Relaxed surfaces of PtZn (P4/mmm)

Miller indices refer to the conventional cell with roughly a = 2.9 Å, c = 3.5 Å. A slab's termination, or an adsorbate's site, needn't be the most stable one. Unless it was free, the lattice is the bulk crystal's, which may come from another functional.

A (101) slab (4 Pt and 4 Zn atoms), relaxed in RPBE:
8
Lattice="2.9007 0 0 0 4.5878 0 0 0 20.962" pbc="T T F"
Zn 1.45 2.44 7.004
Pt 0 0.162 7.224
Pt 0 2.746 9.343
Zn 1.45 0.475 9.401
Pt 0 0.927 11.619
Zn 1.45 3.199 11.561
Pt 0 3.511 13.738
Zn 1.45 1.234 13.958

A (101) slab with CO added as an adsorbate (1 C, 1 O, 8 Pt and 8 Zn atoms), relaxed in RPBE with the first 8 atoms held:
18
Lattice="2.9007 4.5878 0 -2.9007 4.5878 0 0 0 20.962" pbc="T T F"
Zn -1.45 2.44 5.754
Zn 1.45 2.44 5.754
Pt 0 0.162 5.974
Pt 0 4.75 5.974
Pt 0 2.746 8.093
Pt 0 7.334 8.093
Zn -1.45 5.063 8.151
Zn 1.45 5.063 8.151
Zn -1.44 3.23 10.321
Zn 1.44 3.23 10.321
Pt 0 0.982 10.359
Pt 0 5.488 10.376
Pt 0 8.266 12.467
Zn -1.448 6.017 12.6
Zn 1.449 6.017 12.6
Pt 0 3.775 12.769
C 0 3.556 14.635
O -0.001 3.468 15.79

A (101) slab with CO added as an adsorbate (1 C, 1 O, 8 Pt and 8 Zn atoms), relaxed in RPBE with the first 8 atoms held:
18
Lattice="2.9007 4.5878 0 -2.9007 4.5878 0 0 0 20.962" pbc="T T F"
Zn -1.45 2.44 5.754
Zn 1.45 2.44 5.754
Pt 0 0.162 5.974
Pt 0 4.75 5.974
Pt 0 2.746 8.093
Pt 0 7.334 8.093
Zn -1.45 5.063 8.151
Zn 1.45 5.063 8.151
Zn -1.45 3.211 10.309
Zn 1.45 3.213 10.316
Pt 0.001 0.922 10.375
Pt -0.001 5.51 10.375
Pt -0.056 3.452 12.636
Zn 1.45 5.612 12.629
Zn -1.45 5.873 12.638
Pt 0.056 8.04 12.636
C -1.45 3.346 14.152
O -1.45 3.323 15.331

A (101) slab (8 Pt and 8 Zn atoms), relaxed in RPBE with the first 8 atoms held:
16
Lattice="2.9007 4.5878 0 -2.9007 4.5878 0 0 0 20.962" pbc="T T F"
Zn -1.45 2.44 5.754
Zn 1.45 2.44 5.754
Pt 0 0.162 5.974
Pt 0 4.75 5.974
Pt 0 2.746 8.093
Pt 0 7.334 8.093
Zn -1.45 5.063 8.151
Zn 1.45 5.063 8.151
Zn -1.451 3.231 10.318
Zn 1.451 3.231 10.318
Pt 0 0.96 10.362
Pt 0 5.547 10.363
Pt 0 3.577 12.497
Pt 0 8.167 12.497
Zn -1.45 5.886 12.701
Zn 1.45 5.887 12.701
